Relaxed structures from a DFT study of the 180° domain wall on (11-20) in wurtzite Al0.917Sc0.042Y0.042N

They can include metastable forms and reference structures, such as a clean host or a free molecule. Learned potentials proposed many of the starting structures, and made any amorphous part.

The alloy with the wall at one place (Al110N120Sc5Y5), relaxed in r2SCAN+rVV10:
240
Lattice="10.0292 0 0 0 10.9139 0 -0.0117 2.7931 23.7006" pbc="T T T"
N 0.407 10.189 0.706
N 2.837 3.019 0.806
Al 4.741 3.001 0.843
Al 9.773 3.044 0.797
N 0.328 4.791 0.76
Al 2.251 4.794 0.823
Al 9.844 8.444 0.76
N 2.901 8.474 0.795
Al 4.776 8.484 0.841
Al 2.297 10.251 0.788
N 5.333 10.261 0.848
N 7.849 2.951 0.852
Al 7.234 4.707 0.869
N 5.316 4.765 0.888
Al 7.253 10.297 0.911
N 7.951 8.598 1.097
N 0.47 7.395 2.127
Sc 9.815 0.353 2.343
Al 9.781 5.69 2.297
Al 2.309 7.505 2.305
N 2.818 0.302 2.355
Al 4.733 0.286 2.375
N 7.728 0.321 2.449
Al 2.267 2.145 2.371
N 5.316 2.087 2.379
Al 7.217 2.112 2.405
N 0.393 2.298 2.377
N 2.857 5.701 2.376
Al 4.739 5.71 2.371
N 7.859 5.747 2.357
N 5.305 7.525 2.358
Al 7.201 7.557 2.443
Al 4.746 3.019 3.924
N 7.86 3.037 3.941
N 5.359 4.805 3.887
Al 7.266 4.84 3.94
Al 4.728 8.435 3.932
Y 9.83 8.425 3.936
N 2.841 3.023 3.96
Al 9.775 3.074 3.964
Al 2.235 4.833 3.952
N 0.325 4.886 3.957
N 2.764 8.444 3.954
N 7.619 8.478 4.015
Al 2.317 10.333 3.984
N 5.244 10.278 3.968
Al 7.161 10.297 3.991
N 0.462 10.477 4.072
N 5.353 2.101 5.447
Al 4.747 5.667 5.435
N 5.309 7.452 5.434
Al 2.24 2.125 5.528
Al 7.26 2.112 5.487
N 0.336 2.162 5.54
N 2.836 5.704 5.54
N 7.874 5.753 5.499
Al 7.201 7.529 5.547
N 7.862 11.221 5.509
Al 4.741 11.255 5.514
Al 9.767 5.705 5.577
Al 2.261 7.519 5.596
N 2.851 11.231 5.569
Al 9.772 11.275 5.571
N 0.393 7.432 5.775
N 5.446 4.696 6.851
Al 4.758 2.978 7.005
N 7.868 2.983 7.046
Al 7.309 4.792 7.029
N 2.84 3.03 7.102
Al 9.759 2.995 7.117
N 0.265 4.791 7.139
Al 2.167 4.819 7.102
N 2.726 8.501 7.149
N 7.812 8.505 7.084
Sc 4.798 8.567 7.093
N 0.292 10.318 7.132
Al 2.205 10.324 7.119
Al 7.294 10.359 7.097
N 5.413 10.513 7.088
Al 9.754 8.481 7.168
Al 7.252 2.138 8.61
N 5.33 2.179 8.627
N 0.361 2.1 8.673
Al 2.259 2.118 8.675
Y 4.821 5.677 8.687
Al 9.743 5.748 8.697
N 2.604 5.754 8.685
N 7.77 5.753 8.653
N 0.242 7.58 8.744
Al 2.142 7.582 8.706
Al 7.318 7.611 8.687
N 2.846 11.221 8.683
N 7.854 11.234 8.692
Al 9.764 11.22 8.706
Al 4.763 11.272 8.674
N 5.461 7.723 8.786
N 7.944 3.112 10.05
Al 4.735 2.964 10.247
Al 9.804 3.046 10.202
N 7.875 8.483 10.241
N 0.351 10.298 10.245
Al 2.246 10.301 10.241
N 5.329 10.298 10.208
Al 7.246 10.264 10.22
N 2.798 3.032 10.274
Al 2.177 4.849 10.286
Al 7.307 4.846 10.291
N 0.288 4.859 10.291
N 2.818 8.478 10.26
Al 4.733 8.528 10.271
Al 9.759 8.498 10.296
N 5.429 4.688 10.544
N 5.378 1.918 11.603
Sc 7.419 2.086 11.729
N 0.22 2.12 11.838
N 2.822 5.758 11.846
N 7.882 5.798 11.839
N 0.35 7.582 11.847
N 5.333 7.618 11.81
Al 7.245 7.597 11.785
N 7.928 11.048 11.785
Al 4.717 11.145 11.767
N 2.8 11.209 11.827
Al 9.792 11.161 11.823
Al 2.181 2.109 11.861
Al 4.741 5.818 11.89
Al 9.767 5.785 11.857
Al 2.245 7.581 11.85
N 7.858 8.54 13.266
N 5.34 10.304 13.331
Al 7.264 10.285 13.337
N 2.679 3.007 13.447
Y 4.958 3.03 13.415
Al 9.743 3.077 13.433
Al 2.212 4.825 13.406
N 0.282 4.862 13.412
Al 7.29 4.939 13.418
N 5.394 5.119 13.433
N 2.848 8.504 13.393
Al 4.766 8.518 13.373
Al 9.773 8.516 13.367
N 0.324 10.291 13.381
Al 2.239 10.282 13.385
N 7.744 3.116 13.511
N 2.341 5.785 15.044
Al 2.94 7.564 15.044
N 4.921 7.587 15.018
N 9.913 7.602 15.023
Al 0.397 11.247 15.02
N 2.291 11.232 15.023
Al 5.398 11.15 15.021
N 7.346 11.214 15.027
Al 2.868 2.081 15.117
Al 7.909 2.11 15.115
N 9.824 2.116 15.066
N 7.358 5.672 15.129
Al 0.405 5.809 15.063
Al 5.45 5.82 15.106
Sc 7.809 7.62 15.081
N 4.785 1.965 15.338
N 4.699 10.143 16.382
Al 2.857 10.28 16.535
Al 0.411 3.07 16.59
N 2.287 3.079 16.599
Al 2.912 4.87 16.597
N 4.818 4.882 16.591
N 9.851 4.871 16.612
Al 0.432 8.494 16.582
N 2.309 8.47 16.588
Al 5.386 8.467 16.595
Al 8.012 10.348 16.593
N 9.906 10.309 16.573
N 7.331 3.041 16.661
Al 5.414 3.106 16.681
Al 7.952 4.84 16.652
N 7.272 8.63 16.796
N 4.763 7.517 18.075
N 2.382 11.261 18.145
Y 5.371 11.301 18.109
N 7.599 11.284 18.132
Al 2.862 2.231 18.197
Al 8.012 2.183 18.206
N 9.911 2.181 18.178
Al 0.415 5.777 18.181
N 2.315 5.759 18.179
Al 5.414 5.765 18.177
N 7.338 5.811 18.189
Al 2.881 7.569 18.156
Al 7.962 7.623 18.229
N 9.869 7.596 18.164
Al 0.427 11.259 18.15
N 4.721 2.451 18.267
N 7.344 3.122 19.726
Al 7.94 4.899 19.743
Al 0.414 8.494 19.748
N 9.952 10.34 19.743
Al 8.039 10.364 19.694
Al 0.416 3.087 19.752
N 2.3 3.092 19.782
Al 5.425 3.164 19.805
Al 2.918 4.892 19.764
N 9.846 4.893 19.751
N 4.83 4.952 19.799
N 2.335 8.479 19.751
Sc 5.382 8.454 19.811
N 7.49 8.533 19.82
Al 2.824 10.33 19.771
N 4.67 10.332 19.917
N 7.236 11.406 21.031
N 7.352 5.737 21.324
Al 0.418 5.768 21.338
N 2.304 5.771 21.338
Al 7.992 7.521 21.35
N 9.892 7.58 21.334
Al 0.439 11.272 21.326
N 2.337 11.285 21.346
Al 5.369 11.324 21.287
Al 2.923 13.096 21.322
N 4.817 13.119 21.347
Al 7.929 13.12 21.27
N 9.837 13.071 21.294
Al 5.443 5.756 21.394
Al 2.876 7.571 21.357
N 4.738 7.477 21.485
Al 0.439 3.067 22.826
N 9.906 10.328 22.825
N 7.354 3.029 22.893
N 2.361 3.093 22.858
Al 5.427 3.069 22.901
N 4.861 4.836 22.918
Al 7.928 4.823 22.885
N 9.85 4.84 22.878
Al 2.931 4.862 22.869
N 7.266 8.228 22.881
Al 5.364 8.416 22.932
Al 0.438 8.561 22.854
N 2.369 8.555 22.885
Al 2.956 10.329 22.856
N 4.992 10.318 22.898
Y 7.646 10.338 22.892
